Relaxed structures from a DFT study of one Mn atom on free-standing monolayer 1H-MoSe2 with one Se vacancy in the upper face

They can include metastable forms and reference structures, such as a clean host or a free molecule. Learned potentials proposed many of the starting structures, and made any amorphous part.

A slab (MnMo27Se53, net moment 5 μB), relaxed in r2SCAN+rVV10:
81
Lattice="14.8664 8.5831 0 -14.8664 8.5831 0 0 0 17" pbc="T T F"
Mn 0.012 15.226 5.911
Se 0.019 0.058 7.57
Se -1.728 14.248 7.621
Se -1.675 2.852 7.702
Se 1.675 2.905 7.66
Se 4.967 2.872 7.743
Se -9.881 5.718 7.738
Se -0.005 5.726 7.744
Se 9.869 5.718 7.728
Se -11.516 8.597 7.66
Se 11.544 8.615 7.675
Se -3.322 11.413 7.744
Se -0.003 11.41 7.721
Se 3.315 11.426 7.748
Se 1.706 14.272 7.654
Se -4.965 2.868 7.761
Se -6.597 5.717 7.774
Se -3.307 5.713 7.767
Se 3.308 5.734 7.755
Se 6.594 5.727 7.762
Se -8.241 8.582 7.755
Se -4.957 8.568 7.776
Se -1.66 8.567 7.762
Se 1.655 8.575 7.761
Se 4.957 8.584 7.775
Se 8.248 8.592 7.759
Se -6.612 11.437 7.76
Se 6.609 11.443 7.772
Mo 1.637 0.972 9.239
Mo -0.065 15.297 9.199
Mo -11.566 6.708 9.342
Mo 11.566 6.7 9.33
Mo 13.276 9.472 9.285
Mo -3.294 3.79 9.407
Mo 0.001 3.777 9.356
Mo 3.293 3.808 9.387
Mo 6.606 3.817 9.415
Mo -8.258 6.677 9.417
Mo -4.949 6.663 9.436
Mo -1.651 6.661 9.419
Mo 1.649 6.665 9.412
Mo 4.95 6.675 9.428
Mo 8.254 6.681 9.41
Mo -9.919 9.539 9.382
Mo -6.608 9.534 9.426
Mo -3.303 9.53 9.423
Mo -0.005 9.531 9.407
Mo 3.298 9.539 9.423
Mo 6.609 9.539 9.431
Mo 9.927 9.536 9.396
Mo -4.951 12.402 9.4
Mo -1.647 12.399 9.363
Mo 1.632 12.398 9.365
Mo 4.945 12.407 9.411
Mo 8.26 12.395 9.431
Se 1.557 14.415 10.934
Se -1.589 2.74 11.006
Se 1.607 2.768 11.003
Se 0 5.669 11.049
Se 9.946 5.747 11.033
Se -9.955 5.751 11.045
Se -11.668 8.602 10.983
Se 11.672 8.57 11.001
Se -0.007 11.47 11.039
Se -1.609 14.399 10.964
Se 4.936 2.851 11.053
Se -6.614 5.721 11.089
Se -3.286 5.688 11.082
Se 3.289 5.695 11.071
Se 6.61 5.722 11.079
Se -8.287 8.589 11.069
Se -4.953 8.581 11.088
Se -1.647 8.575 11.076
Se 1.642 8.576 11.073
Se 4.949 8.586 11.087
Se 8.285 8.584 11.073
Se 9.928 11.426 11.074
Se -6.6 11.454 11.072
Se -3.282 11.469 11.053
Se 3.269 11.476 11.059
Se 6.593 11.453 11.083

A slab (MnMo27Se53, net moment 3 μB), relaxed in r2SCAN+rVV10:
81
Lattice="14.8664 8.5831 0 -14.8664 8.5831 0 0 0 17" pbc="T T F"
Mn -13.142 7.586 5.882
Se -0.025 0.014 7.579
Se -1.679 2.857 7.728
Se 1.664 2.908 7.676
Se -9.889 5.708 7.749
Se -11.523 8.616 7.681
Se 11.552 8.608 7.728
Se -1.687 14.27 7.676
Se 1.642 14.254 7.682
Se -4.963 2.865 7.79
Se 4.974 2.886 7.769
Se -6.6 5.72 7.798
Se -3.31 5.72 7.795
Se -0.009 5.739 7.77
Se 3.309 5.735 7.784
Se 6.606 5.732 7.795
Se 9.891 5.72 7.77
Se -8.233 8.588 7.776
Se -4.951 8.578 7.806
Se -1.662 8.578 7.796
Se 1.652 8.58 7.794
Se 4.961 8.581 7.806
Se 8.257 8.589 7.794
Se -6.605 11.444 7.794
Se -3.313 11.432 7.784
Se -0.013 11.415 7.769
Se 3.311 11.418 7.776
Se 6.612 11.437 7.799
Mo -1.575 0.908 9.325
Mo 1.583 0.988 9.253
Mo -11.584 6.687 9.346
Mo -0.066 15.301 9.253
Mo -3.296 3.796 9.435
Mo -0.003 3.788 9.377
Mo 3.289 3.802 9.411
Mo 6.607 3.821 9.446
Mo -8.27 6.682 9.433
Mo -1.655 6.668 9.448
Mo 1.648 6.667 9.441
Mo 8.263 6.681 9.448
Mo 11.584 6.69 9.377
Mo -0.006 9.532 9.446
Mo 9.93 9.538 9.434
Mo -9.909 9.552 9.406
Mo -4.951 12.404 9.441
Mo -1.649 12.416 9.411
Mo 1.639 12.387 9.406
Mo 4.944 12.403 9.433
Mo -6.608 3.814 9.456
Mo -4.953 6.67 9.462
Mo 4.953 6.672 9.458
Mo -6.608 9.537 9.454
Mo -3.302 9.539 9.459
Mo 3.302 9.536 9.454
Mo 6.612 9.536 9.462
Se -1.589 2.758 11.038
Se 1.593 2.767 11.026
Se -11.688 8.604 10.972
Se 11.683 8.579 11.038
Se -1.601 14.402 11.026
Se 1.57 14.402 10.971
Se -4.939 2.851 11.104
Se 4.934 2.85 11.081
Se -6.625 5.727 11.108
Se -3.292 5.694 11.109
Se -0.002 5.674 11.076
Se 3.288 5.69 11.096
Se 6.614 5.722 11.112
Se 9.951 5.747 11.076
Se -9.969 5.755 11.057
Se -8.293 8.59 11.093
Se -4.957 8.584 11.118
Se -1.65 8.576 11.112
Se 1.645 8.574 11.106
Se 4.953 8.582 11.118
Se 8.288 8.585 11.109
Se -6.604 11.453 11.106
Se -3.284 11.473 11.096
Se -0.002 11.467 11.081
Se 3.28 11.469 11.093
Se 6.593 11.456 11.108

A slab (MnMo27Se53, net moment 3 μB), relaxed in r2SCAN+rVV10:
81
Lattice="14.8664 8.5831 0 -14.8664 8.5831 0 0 0 17" pbc="T T F"
Mn -1.716 16.165 5.882
Se -14.834 8.591 7.579
Se -1.658 2.902 7.676
Se 1.686 2.851 7.727
Se -11.545 8.602 7.727
Se 11.529 8.61 7.681
Se -1.636 14.247 7.681
Se -4.971 14.286 7.749
Se 1.693 14.264 7.676
Se -4.968 2.88 7.769
Se -9.884 5.714 7.77
Se -6.599 5.726 7.796
Se -3.303 5.729 7.784
Se 0.016 5.733 7.77
Se 3.317 5.714 7.794
Se 6.606 5.715 7.798
Se -8.251 8.583 7.794
Se -4.954 8.575 7.806
Se -1.646 8.574 7.794
Se 1.668 8.572 7.796
Se 4.958 8.573 7.806
Se 8.239 8.583 7.776
Se -9.897 11.442 7.79
Se -6.606 11.431 7.798
Se -3.305 11.412 7.776
Se 0.019 11.409 7.769
Se 3.319 11.426 7.784
Se 6.611 11.438 7.794
Mo -1.578 0.981 9.252
Mo -13.284 9.486 9.325
Mo -3.276 15.265 9.345
Mo 0.071 15.294 9.252
Mo -6.601 3.815 9.446
Mo -3.283 3.795 9.41
Mo 0.009 3.782 9.377
Mo 3.303 3.79 9.434
Mo -11.578 6.685 9.377
Mo -8.257 6.675 9.448
Mo -1.641 6.661 9.441
Mo 1.661 6.662 9.448
Mo 8.276 6.676 9.433
Mo -9.923 9.533 9.434
Mo 0.013 9.526 9.446
Mo 9.915 9.546 9.407
Mo -4.938 12.397 9.433
Mo -1.633 12.381 9.407
Mo 1.654 12.41 9.411
Mo 4.957 12.399 9.441
Mo -4.947 6.666 9.458
Mo 4.96 6.665 9.462
Mo -6.606 9.531 9.462
Mo -3.296 9.53 9.454
Mo 3.308 9.534 9.459
Mo 6.614 9.532 9.454
Mo -8.252 12.391 9.456
Se -1.586 2.76 11.025
Se 1.596 2.752 11.038
Se -11.676 8.573 11.038
Se 11.694 8.598 10.972
Se -1.564 14.396 10.971
Se 1.607 14.397 11.025
Se -4.928 2.845 11.081
Se -9.945 5.741 11.075
Se -6.607 5.717 11.112
Se -3.281 5.684 11.096
Se 0.009 5.668 11.076
Se 3.298 5.689 11.109
Se 6.631 5.721 11.108
Se -8.282 8.58 11.109
Se -4.947 8.576 11.118
Se -1.639 8.568 11.106
Se 1.656 8.57 11.112
Se 4.963 8.579 11.118
Se 8.299 8.584 11.093
Se -9.921 11.428 11.104
Se -6.587 11.45 11.108
Se 6.61 11.447 11.106
Se -3.274 11.463 11.093
Se 0.009 11.461 11.081
Se 3.291 11.467 11.096
Se -4.891 14.332 11.056

A slab (MnMo27Se53, net moment 3 μB), relaxed in r2SCAN+rVV10:
81
Lattice="14.8664 8.5831 0 -14.8664 8.5831 0 0 0 17" pbc="T T F"
Se -1.952 14.098 6.585
Se -1.648 2.842 6.938
Se 1.674 2.948 6.862
Se 9.791 5.68 6.9
Se -11.472 8.567 6.937
Se 11.539 8.599 6.882
Se -3.379 11.336 6.921
Se 0.01 11.404 6.927
Se -9.919 5.727 7.016
Se -6.616 5.704 7.008
Se -3.314 5.692 6.991
Se -0.01 5.714 6.977
Se 6.566 5.716 6.963
Se 3.303 5.762 6.956
Se -4.981 8.531 6.994
Se -1.671 8.544 6.968
Se -8.257 8.567 7.009
Se 1.648 8.58 6.974
Se 4.944 8.6 6.986
Se 8.225 8.59 6.956
Se -9.909 11.436 6.982
Se -6.648 11.397 6.962
Se 3.297 11.447 6.994
Se 9.904 11.441 6.988
Se 6.59 11.454 7.006
Se 1.671 14.289 6.983
Se 0.054 17.063 7.13
Mn -0.363 14.893 8.087
Mo 1.814 1.069 8.531
Mo -1.708 12.361 8.502
Mo -3.351 15.216 8.461
Mo -3.28 3.778 8.634
Mo 0.016 3.775 8.602
Mo 6.601 3.812 8.629
Mo 3.306 3.859 8.603
Mo -1.662 6.653 8.639
Mo 1.648 6.676 8.629
Mo 4.94 6.687 8.636
Mo 8.222 6.673 8.603
Mo -3.323 9.492 8.631
Mo -0.024 9.521 8.614
Mo 3.289 9.539 8.646
Mo 6.599 9.536 8.646
Mo 9.906 9.501 8.6
Mo 13.192 9.508 8.568
Mo -4.989 12.366 8.582
Mo 1.621 12.387 8.628
Mo -4.958 6.641 8.665
Mo -11.536 6.707 8.691
Mo -8.256 6.665 8.673
Mo -9.909 9.535 8.659
Mo -6.612 9.518 8.656
Mo 4.935 12.406 8.669
Mo 8.256 12.383 8.66
Mo 0.53 16.399 9.607
Se -1.603 14.372 10.052
Se 11.62 8.504 10.21
Se -3.31 11.448 10.233
Se -0.068 11.46 10.231
Se -4.944 14.3 10.202
Se -1.591 2.754 10.274
Se 1.665 2.863 10.262
Se 4.944 2.89 10.283
Se -9.899 5.725 10.338
Se -6.603 5.696 10.33
Se -3.288 5.673 10.308
Se 0 5.683 10.272
Se 3.295 5.735 10.294
Se 6.601 5.724 10.284
Se -8.261 8.584 10.326
Se -4.956 8.56 10.313
Se -1.659 8.564 10.292
Se 1.623 8.581 10.29
Se 4.945 8.586 10.303
Se 8.27 8.564 10.281
Se -6.607 11.448 10.287
Se 3.263 11.443 10.306
Se 6.598 11.433 10.316
Se 9.932 11.393 10.284
Se -11.616 8.617 10.357
Se 1.723 14.299 10.415

A slab (MnMo27Se53, net moment 3 μB), relaxed in r2SCAN+rVV10:
81
Lattice="14.8664 8.5831 0 -14.8664 8.5831 0 0 0 17" pbc="T T F"
Mn -0.002 15.25 5.932
Se -0.001 0.091 7.554
Se -11.5 8.6 7.623
Se 11.497 8.6 7.623
Se -1.705 14.274 7.631
Se 1.702 14.274 7.631
Se -4.972 2.869 7.728
Se -1.676 2.879 7.665
Se 1.673 2.879 7.665
Se 4.969 2.869 7.727
Se -9.874 5.716 7.712
Se -6.593 5.721 7.746
Se -3.305 5.723 7.741
Se -0.001 5.719 7.73
Se 3.303 5.723 7.741
Se 6.59 5.721 7.746
Se 9.872 5.716 7.712
Se -8.231 8.585 7.733
Se -1.654 8.572 7.749
Se 1.651 8.572 7.749
Se 8.229 8.585 7.733
Se -6.606 11.439 7.743
Se -3.31 11.425 7.731
Se -0.001 11.415 7.712
Se 3.308 11.425 7.731
Se 6.603 11.439 7.743
Se -4.948 8.577 7.756
Se 4.945 8.577 7.756
Mo -13.192 9.47 9.226
Mo 13.189 9.47 9.226
Mo -0.001 15.351 9.204
Mo -0.001 3.774 9.343
Mo -11.562 6.712 9.314
Mo 11.559 6.712 9.314
Mo -3.302 3.796 9.373
Mo 3.299 3.796 9.373
Mo -8.252 6.679 9.39
Mo -4.947 6.668 9.412
Mo -1.649 6.66 9.401
Mo 1.646 6.66 9.401
Mo 4.944 6.669 9.412
Mo 8.249 6.679 9.39
Mo -9.913 9.531 9.364
Mo -6.601 9.537 9.407
Mo -3.297 9.538 9.408
Mo -0.001 9.535 9.398
Mo 3.294 9.538 9.408
Mo 6.598 9.537 9.407
Mo 9.911 9.531 9.364
Mo -8.257 12.396 9.399
Mo -4.948 12.405 9.386
Mo -1.635 12.408 9.354
Mo 1.633 12.408 9.354
Mo 4.945 12.405 9.386
Mo 8.255 12.396 9.399
Se -1.588 14.427 10.935
Se 1.586 14.427 10.935
Se -1.617 2.73 10.964
Se 1.614 2.73 10.964
Se -9.948 5.75 11.016
Se -0.001 5.662 11.037
Se 9.945 5.75 11.017
Se -11.641 8.574 10.986
Se -8.277 8.586 11.048
Se 8.275 8.586 11.048
Se 11.639 8.575 10.987
Se -9.925 11.426 11.038
Se 9.923 11.426 11.038
Se -3.276 11.478 11.041
Se -0.001 11.476 11.032
Se 3.274 11.478 11.041
Se -6.612 5.719 11.061
Se -3.289 5.686 11.057
Se 3.287 5.686 11.057
Se 6.609 5.719 11.061
Se -4.948 8.583 11.068
Se -1.645 8.574 11.062
Se 1.643 8.574 11.062
Se 4.945 8.583 11.068
Se -6.596 11.453 11.057
Se 6.593 11.453 11.057

A slab (MnMo27Se53, net moment 1 μB), relaxed in r2SCAN+rVV10:
81
Lattice="14.8664 8.5831 0 -14.8664 8.5831 0 0 0 17" pbc="T T F"
Mn 1.666 0.961 5.929
Se -1.693 2.912 7.624
Se 1.658 2.924 7.632
Se 14.793 8.542 7.553
Se -11.504 8.557 7.631
Se 1.675 14.244 7.624
Se -4.965 2.874 7.73
Se 4.987 2.88 7.713
Se -6.598 5.731 7.745
Se 3.323 5.74 7.733
Se 9.919 5.727 7.732
Se -3.314 5.751 7.735
Se -0.008 5.762 7.713
Se -8.234 8.592 7.733
Se -1.653 8.601 7.748
Se 1.663 8.587 7.745
Se 8.264 8.586 7.744
Se 11.542 8.598 7.667
Se -3.299 11.447 7.744
Se 0.006 11.43 7.73
Se 3.323 11.421 7.735
Se 6.622 11.434 7.748
Se -1.65 14.28 7.666
Se 4.986 14.279 7.713
Se 6.623 5.732 7.752
Se -4.949 8.598 7.759
Se 4.971 8.582 7.759
Se -6.591 11.453 7.752
Mo 1.577 0.912 9.204
Mo -1.6 1.012 9.227
Mo 0.076 15.275 9.227
Mo -0.027 3.803 9.315
Mo 11.604 6.7 9.345
Mo 3.28 15.243 9.314
Mo -6.601 3.822 9.402
Mo -3.292 3.821 9.366
Mo 3.31 3.798 9.355
Mo 6.614 3.819 9.4
Mo -8.264 6.684 9.388
Mo -4.954 6.686 9.41
Mo -1.653 6.685 9.392
Mo 1.656 6.668 9.388
Mo 4.964 6.671 9.41
Mo 8.281 6.683 9.404
Mo -6.607 9.547 9.41
Mo 0.009 9.539 9.402
Mo 3.313 9.533 9.409
Mo 6.624 9.535 9.415
Mo 9.934 9.547 9.375
Mo -9.923 9.551 9.355
Mo -3.297 9.553 9.415
Mo -4.938 12.413 9.404
Mo -1.632 12.414 9.375
Mo 1.663 12.405 9.365
Mo 4.963 12.393 9.392
Se 1.584 2.747 10.935
Se -11.696 8.582 10.935
Se -1.599 2.802 10.988
Se 4.933 2.848 11.033
Se -4.927 2.862 11.04
Se -9.947 5.743 11.018
Se -3.292 5.71 11.05
Se 0 5.681 11.018
Se 3.294 5.684 11.043
Se 9.97 5.756 11.039
Se -8.298 8.595 11.042
Se 11.701 8.621 10.966
Se 0.015 11.469 11.04
Se 3.298 11.461 11.05
Se -1.55 14.407 10.966
Se 1.627 14.381 10.987
Se -6.616 5.732 11.059
Se 6.625 5.723 11.064
Se -4.954 8.595 11.071
Se -1.642 8.585 11.063
Se 1.656 8.571 11.059
Se 4.966 8.579 11.071
Se 8.304 8.591 11.06
Se -6.598 11.459 11.064
Se -3.274 11.48 11.06
Se 6.614 11.452 11.063

A slab (MnMo27Se53, net moment 1 μB), relaxed in r2SCAN+rVV10:
81
Lattice="14.8664 8.5831 0 -14.8664 8.5831 0 0 0 17" pbc="T T F"
Se 14.739 8.51 6.649
Se -1.667 2.85 6.842
Se 3.305 5.869 6.845
Se -8.132 8.512 6.844
Se 11.504 8.58 6.799
Se -1.684 14.256 6.8
Se 1.634 14.297 6.842
Se -9.896 5.732 6.915
Se -6.568 5.696 6.913
Se -3.283 5.714 6.904
Se 0.016 5.731 6.915
Se 6.585 5.717 6.933
Se 9.873 5.701 6.883
Se -4.915 8.568 6.924
Se -1.64 8.583 6.903
Se 1.648 8.631 6.914
Se 4.962 8.626 6.924
Se 8.239 8.584 6.893
Se -6.624 11.428 6.933
Se -3.313 11.427 6.893
Se -0.01 11.45 6.885
Se 9.911 11.433 6.884
Se 3.306 11.467 6.904
Se 6.613 11.455 6.903
Se 1.658 2.814 7.025
Se -11.601 8.612 7.024
Se 4.928 2.846 7.061
Mo 13.213 9.444 8.405
Mo -0.081 15.304 8.406
Mo 1.219 0.703 8.55
Mo -3.298 3.781 8.538
Mo 11.571 6.681 8.477
Mo 9.916 9.524 8.531
Mo -1.66 12.409 8.531
Mo 1.625 12.42 8.538
Mo -0.049 3.803 8.552
Mo 6.64 3.834 8.612
Mo 3.268 4.175 8.621
Mo -8.2 6.657 8.581
Mo -4.919 6.652 8.575
Mo -1.637 6.679 8.565
Mo 1.665 6.737 8.582
Mo 4.942 6.732 8.593
Mo 8.251 6.688 8.559
Mo -9.617 9.327 8.62
Mo -6.566 9.498 8.592
Mo -3.274 9.538 8.57
Mo -0.009 9.567 8.562
Mo 3.301 9.581 8.575
Mo 6.623 9.562 8.57
Mo -4.949 12.385 8.559
Mo 4.965 12.409 8.565
Mo 8.28 12.376 8.562
Mo 3.269 15.223 8.552
Mn 3.238 1.87 8.851
Se -1.641 2.723 10.146
Se 11.644 8.555 10.146
Se -1.636 14.39 10.146
Se 1.538 14.385 10.146
Se -6.56 5.677 10.232
Se -3.269 5.679 10.219
Se -0.003 5.714 10.214
Se 9.943 5.741 10.18
Se 6.618 5.754 10.243
Se -4.893 8.563 10.236
Se -1.634 8.585 10.229
Se 1.636 8.647 10.233
Se 4.969 8.649 10.236
Se 8.285 8.59 10.217
Se -6.575 11.438 10.243
Se 9.934 11.412 10.208
Se -3.285 11.463 10.217
Se -0.017 11.481 10.209
Se 3.283 11.496 10.219
Se 6.618 11.46 10.229
Se 4.947 14.308 10.213
Se 1.52 2.807 10.266
Se 4.972 2.871 10.27
Se -11.678 8.497 10.265
Se 3.294 5.91 10.351
Se -8.103 8.481 10.351

A slab (MnMo27Se53, net moment 5 μB), relaxed in r2SCAN+rVV10:
81
Lattice="14.8664 8.5831 0 -14.8664 8.5831 0 0 0 17" pbc="T T F"
Se -1.958 14.124 6.653
Se -0.206 17.021 6.687
Se 11.462 8.573 6.843
Se -1.598 2.841 6.906
Se 1.721 3.074 6.854
Se -9.76 5.691 6.861
Se 9.772 5.693 6.895
Se 0.023 5.789 6.94
Se 6.57 5.767 6.949
Se 3.338 5.89 6.915
Se -11.47 8.628 6.893
Se -8.204 8.585 6.944
Se -1.648 8.592 6.94
Se 8.234 8.612 6.942
Se 1.666 8.656 6.947
Se -6.635 11.425 6.947
Se -3.386 11.364 6.905
Se -0.015 11.459 6.897
Se 3.307 11.513 6.943
Se 1.653 14.387 6.872
Se -4.925 2.871 6.951
Se 4.986 2.927 6.972
Se -6.548 5.723 6.974
Se -3.265 5.709 6.955
Se -4.948 8.551 6.959
Se 4.964 8.674 6.956
Se 6.646 11.465 6.965
Mo -0.446 15.041 8.316
Mo -13.396 7.946 8.432
Mo 13.169 9.401 8.433
Mo 11.468 6.628 8.489
Mo -1.734 12.362 8.516
Mo 1.612 12.467 8.545
Mn 2.328 1.629 8.556
Mo -6.565 3.819 8.624
Mo -3.246 3.785 8.593
Mo 0.03 3.866 8.567
Mo 6.622 3.858 8.613
Mo 3.362 4.046 8.599
Mo -11.274 6.588 8.57
Mo -8.215 6.682 8.624
Mo -4.905 6.662 8.628
Mo -1.628 6.699 8.606
Mo 8.215 6.702 8.595
Mo 1.677 6.757 8.606
Mo 4.956 6.781 8.619
Mo -9.805 9.549 8.609
Mo -6.588 9.522 8.625
Mo -3.312 9.517 8.604
Mo 9.915 9.526 8.587
Mo -0.007 9.587 8.586
Mo 3.308 9.624 8.612
Mo 6.622 9.577 8.622
Mo -4.992 12.382 8.578
Mo 4.988 12.445 8.611
Se 1.496 14.541 10.09
Se -1.557 2.693 10.159
Se 4.979 2.924 10.249
Se 9.869 5.723 10.217
Se 11.62 8.512 10.187
Se -11.628 8.631 10.215
Se -3.329 11.437 10.234
Se -0.032 11.52 10.206
Se 3.256 11.558 10.242
Se -1.789 14.287 10.202
Se -4.894 2.841 10.258
Se 1.704 3.032 10.272
Se -9.818 5.711 10.347
Se -6.552 5.721 10.284
Se -3.24 5.684 10.268
Se 0.02 5.755 10.25
Se 6.595 5.772 10.272
Se 3.328 5.876 10.306
Se -8.226 8.59 10.304
Se -4.929 8.569 10.285
Se -1.635 8.607 10.26
Se 8.279 8.599 10.267
Se 1.645 8.667 10.26
Se 4.956 8.678 10.285
Se -6.604 11.454 10.267
Se 6.634 11.47 10.279

A slab (MnMo27Se53, net moment 1 μB), relaxed in r2SCAN+rVV10:
81
Lattice="14.8664 8.5831 0 -14.8664 8.5831 0 0 0 17" pbc="T T F"
Se 14.865 8.582 6.744
Se -1.658 2.889 6.797
Se 1.656 2.888 6.799
Se -11.537 8.574 6.799
Se 11.533 8.573 6.797
Se -1.676 14.284 6.796
Se 1.673 14.286 6.796
Se -4.957 2.86 6.872
Se 4.954 2.86 6.873
Se -9.896 5.713 6.864
Se -6.601 5.721 6.882
Se -3.307 5.725 6.877
Se -0.001 5.74 6.863
Se 3.305 5.725 6.878
Se 6.599 5.721 6.882
Se 9.893 5.712 6.864
Se -8.256 8.583 6.878
Se -4.957 8.583 6.891
Se -1.656 8.589 6.882
Se 1.654 8.59 6.882
Se 4.954 8.583 6.891
Se 8.253 8.583 6.877
Se -6.613 11.438 6.882
Se -3.307 11.439 6.877
Se -0.002 11.444 6.871
Se 3.305 11.44 6.877
Se 6.61 11.439 6.882
Mo 1.635 0.945 8.4
Mo 13.225 9.527 8.397
Mo -0.003 15.272 8.396
Mo -6.604 3.812 8.538
Mo -3.288 3.8 8.516
Mo -0.002 3.798 8.482
Mo 3.286 3.8 8.516
Mo 6.602 3.812 8.538
Mo -11.578 6.683 8.482
Mo -8.26 6.675 8.533
Mo -4.953 6.671 8.545
Mo -1.653 6.675 8.532
Mo 1.65 6.676 8.533
Mo 4.951 6.671 8.545
Mo 8.258 6.676 8.533
Mo 11.576 6.684 8.482
Mo -9.933 9.529 8.516
Mo -6.614 9.535 8.545
Mo -3.303 9.541 8.545
Mo -0.001 9.542 8.537
Mo 3.301 9.542 8.545
Mo 6.612 9.536 8.545
Mo 9.93 9.529 8.515
Mo -4.956 12.397 8.532
Mo -1.649 12.418 8.515
Mo 1.646 12.419 8.515
Mo 4.954 12.398 8.532
Se -1.602 2.785 10.138
Se 1.599 2.785 10.139
Se -11.656 8.576 10.139
Se 11.653 8.576 10.139
Se -1.613 14.387 10.139
Se 1.61 14.386 10.137
Se -4.937 2.85 10.179
Se 4.935 2.85 10.179
Se -9.937 5.736 10.169
Se -6.611 5.719 10.197
Se -3.292 5.699 10.189
Se -0.001 5.693 10.169
Se 3.29 5.7 10.189
Se 6.609 5.72 10.197
Se 9.935 5.736 10.168
Se -8.285 8.583 10.189
Se -4.956 8.582 10.201
Se -1.649 8.581 10.197
Se 1.647 8.582 10.197
Se 4.954 8.583 10.201
Se 8.283 8.583 10.189
Se -6.609 11.447 10.197
Se 6.606 11.448 10.197
Se -3.292 11.465 10.189
Se -0.001 11.466 10.178
Se 3.289 11.466 10.188
Mn 14.858 8.578 10.256

A slab (MnMo27Se53, net moment 3 μB), relaxed in r2SCAN+rVV10:
81
Lattice="14.8664 8.5831 0 -14.8664 8.5831 0 0 0 17" pbc="T T F"
Se -2.067 13.935 6.525
Se 0.16 0.229 6.733
Se -1.651 3.007 6.832
Se 11.601 8.539 6.825
Se 1.72 3.034 6.882
Se 9.649 5.582 6.856
Se -3.318 5.741 7.024
Se 6.525 5.682 7.038
Se 0.005 5.804 6.993
Se 3.309 5.773 7.026
Se 8.244 8.548 6.982
Se -11.522 8.553 7.05
Se -1.677 8.582 7.029
Se 1.656 8.607 7.028
Se 4.955 8.584 7.033
Se -3.43 11.297 6.973
Se -6.701 11.354 7.05
Se 0.028 11.425 6.985
Se 6.628 11.423 7.034
Se 9.925 11.434 6.976
Se 3.327 11.452 7.041
Se 5.022 14.261 7.013
Se -6.594 5.704 7.05
Se -5.007 8.538 7.066
Se -8.295 8.554 7.086
Se -9.93 11.412 7.061
Se 1.602 14.36 7.18
Mn -1.3 15.82 7.671
Mo -1.493 1.144 8.409
Mo -3.567 15.063 8.431
Mo 1.623 1.163 8.532
Mo -1.736 12.308 8.518
Mo -3.263 3.789 8.627
Mo 0.017 3.85 8.587
Mo 8.216 6.632 8.649
Mo 9.954 9.499 8.58
Mo -5.031 12.352 8.642
Mo 3.297 3.863 8.677
Mo -8.244 6.632 8.725
Mo -4.954 6.644 8.717
Mo -1.657 6.681 8.678
Mo 1.652 6.706 8.682
Mo 4.935 6.689 8.705
Mo -9.957 9.517 8.729
Mo -6.647 9.486 8.742
Mo -3.342 9.494 8.704
Mo -0.016 9.544 8.676
Mo 3.313 9.541 8.694
Mo 6.633 9.51 8.675
Mo -8.303 12.37 8.717
Mo 1.67 12.355 8.71
Mo 4.992 12.385 8.707
Mo 8.299 12.362 8.678
Mo 3.433 15.147 8.719
Mo 0.75 15.951 8.973
Se -1.461 14.505 9.773
Se 11.758 8.498 10.026
Se -1.562 2.792 10.263
Se 1.606 2.898 10.304
Se -3.275 5.663 10.333
Se -0.003 5.712 10.308
Se -11.799 8.554 10.299
Se -1.656 8.575 10.349
Se 1.638 8.604 10.345
Se 8.34 8.559 10.286
Se 6.657 11.402 10.343
Se 9.984 11.357 10.284
Se -3.317 11.468 10.291
Se -0.07 11.488 10.289
Se -4.982 14.263 10.309
Se 4.9 2.855 10.373
Se -6.576 5.662 10.37
Se 3.284 5.747 10.359
Se 6.588 5.719 10.353
Se -8.315 8.545 10.395
Se -4.968 8.546 10.389
Se 4.976 8.592 10.354
Se -6.636 11.419 10.364
Se 3.327 11.42 10.363
Se 5.033 14.251 10.415
Se 1.794 14.226 10.475

A slab (MnMo27Se53, net moment 3 μB), relaxed in r2SCAN+rVV10:
81
Lattice="14.8664 8.5831 0 -14.8664 8.5831 0 0 0 17" pbc="T T F"
Mn 1.651 0.952 5.93
Se -1.704 2.902 7.624
Se 1.647 2.914 7.634
Se -11.516 8.547 7.629
Se 1.663 14.234 7.624
Se -0.086 17.115 7.554
Se -6.611 5.72 7.744
Se -3.326 5.741 7.734
Se 3.311 5.73 7.733
Se -0.02 5.752 7.713
Se -8.246 8.582 7.732
Se -1.665 8.591 7.748
Se 1.651 8.577 7.745
Se 8.251 8.576 7.743
Se 11.529 8.587 7.665
Se -3.311 11.437 7.743
Se -0.006 11.42 7.729
Se 3.31 11.411 7.734
Se 6.61 11.424 7.747
Se 9.89 11.446 7.728
Se -9.892 11.453 7.713
Se -4.959 14.3 7.732
Se -1.661 14.27 7.667
Se 4.974 14.269 7.712
Se 6.611 5.722 7.751
Se -4.961 8.588 7.758
Se 4.959 8.572 7.758
Se -6.603 11.443 7.751
Mo -1.614 1 9.226
Mo -13.3 9.483 9.204
Mo 0.065 15.266 9.228
Mo -0.038 3.792 9.315
Mo 3.267 15.232 9.314
Mo -3.274 15.273 9.345
Mo -3.304 3.811 9.365
Mo 3.298 3.788 9.356
Mo -8.276 6.673 9.386
Mo -4.966 6.676 9.408
Mo -1.665 6.675 9.391
Mo 1.644 6.658 9.388
Mo 4.952 6.662 9.409
Mo 8.269 6.673 9.403
Mo -9.935 9.541 9.354
Mo -6.619 9.537 9.409
Mo -3.309 9.543 9.414
Mo -0.003 9.529 9.401
Mo 3.301 9.523 9.409
Mo 6.612 9.525 9.413
Mo 9.922 9.536 9.374
Mo -8.264 12.392 9.4
Mo -4.95 12.403 9.403
Mo -1.644 12.403 9.375
Mo 1.65 12.395 9.365
Mo 4.951 12.382 9.391
Mo 8.253 12.395 9.4
Se 1.573 2.736 10.935
Se -11.708 8.571 10.935
Se -1.612 2.792 10.987
Se -4.939 2.852 11.039
Se -3.304 5.699 11.049
Se -0.013 5.671 11.018
Se 3.283 5.674 11.043
Se -8.31 8.585 11.041
Se 11.688 8.61 10.965
Se -9.945 11.421 11.032
Se 0.003 11.458 11.04
Se 3.287 11.451 11.049
Se -4.909 14.329 11.038
Se 4.908 14.316 11.017
Se -1.562 14.397 10.965
Se 1.615 14.37 10.988
Se -6.628 5.722 11.058
Se 6.613 5.713 11.063
Se -4.966 8.585 11.07
Se -1.654 8.575 11.063
Se 1.644 8.561 11.058
Se 4.954 8.569 11.07
Se 8.292 8.581 11.058
Se -6.61 11.449 11.063
Se 6.602 11.442 11.062
Se -3.286 11.469 11.059
